Relaxed structures: PtSe2 on GaGeTe

In the stack, the two sheets are strained by up to about 3% to share a cell.

The stack (Ga14Ge14Pt9Se18Te14), relaxed in r2SCAN+rVV10:
69
Lattice="10.8916 0 0 5.4458 9.4324 0 0 0 28.5083" pbc="T T F"
Te 4.668 0.9 7.025
Te 11.671 2.246 7.026
Te 7.779 3.593 7.025
Te 3.891 4.941 7.025
Te 10.892 6.288 7.021
Te 7.002 7.635 7.025
Te 14.004 8.984 7.025
Ga 2.335 0.447 8.259
Ga 9.337 1.799 8.26
Ga 5.446 3.144 8.261
Ga 12.447 4.495 8.258
Ga 8.561 5.839 8.258
Ga 4.666 7.187 8.26
Ga 11.668 8.532 8.257
Ge 2.338 0.451 10.697
Ge 9.333 1.799 10.698
Ge 5.446 3.144 10.699
Ge 12.45 4.493 10.695
Ge 8.558 5.838 10.694
Ge 4.668 7.183 10.697
Ge 11.668 8.535 10.692
Ge 0.001 0 11.478
Ge 7 1.345 11.481
Ge 3.111 2.696 11.481
Ge 10.116 4.045 11.481
Ge 6.227 5.39 11.481
Ge 13.223 6.74 11.479
Ge 9.338 8.083 11.48
Ga 10.891 0.002 13.913
Ga 6.997 1.339 13.912
Ga 3.107 2.698 13.913
Ga 10.12 4.049 13.913
Ga 6.233 5.391 13.911
Ga 13.217 6.742 13.91
Ga 9.341 8.079 13.91
Te 4.658 0.896 15.143
Te 7.782 3.582 15.133
Te 3.89 4.952 15.127
Te 7.014 7.636 15.146
Te 11.666 2.25 15.156
Te 10.893 6.29 15.162
Te 14.003 8.981 15.154
Se 2.131 1.215 18.816
Se 5.766 1.221 18.827
Se 9.385 1.222 18.814
Se 3.942 4.353 18.838
Se 7.566 4.374 18.834
Se 11.201 4.362 18.815
Se 5.746 7.503 18.823
Se 9.384 7.509 18.815
Se 13.013 7.5 18.816
Pt 0.308 0.171 20.173
Pt 3.943 0.17 20.178
Pt 7.574 0.167 20.178
Pt 2.121 3.309 20.182
Pt 5.758 3.313 20.194
Pt 9.385 3.314 20.178
Pt 3.936 6.456 20.185
Pt 7.569 6.464 20.184
Pt 11.199 6.457 20.175
Se 3.938 2.263 21.543
Se 7.578 2.26 21.542
Se 11.197 2.262 21.537
Se 5.755 5.415 21.546
Se 9.384 5.412 21.54
Se 13.009 5.406 21.541
Se 7.571 8.564 21.539
Se 11.205 8.552 21.539
Se 14.836 8.554 21.539
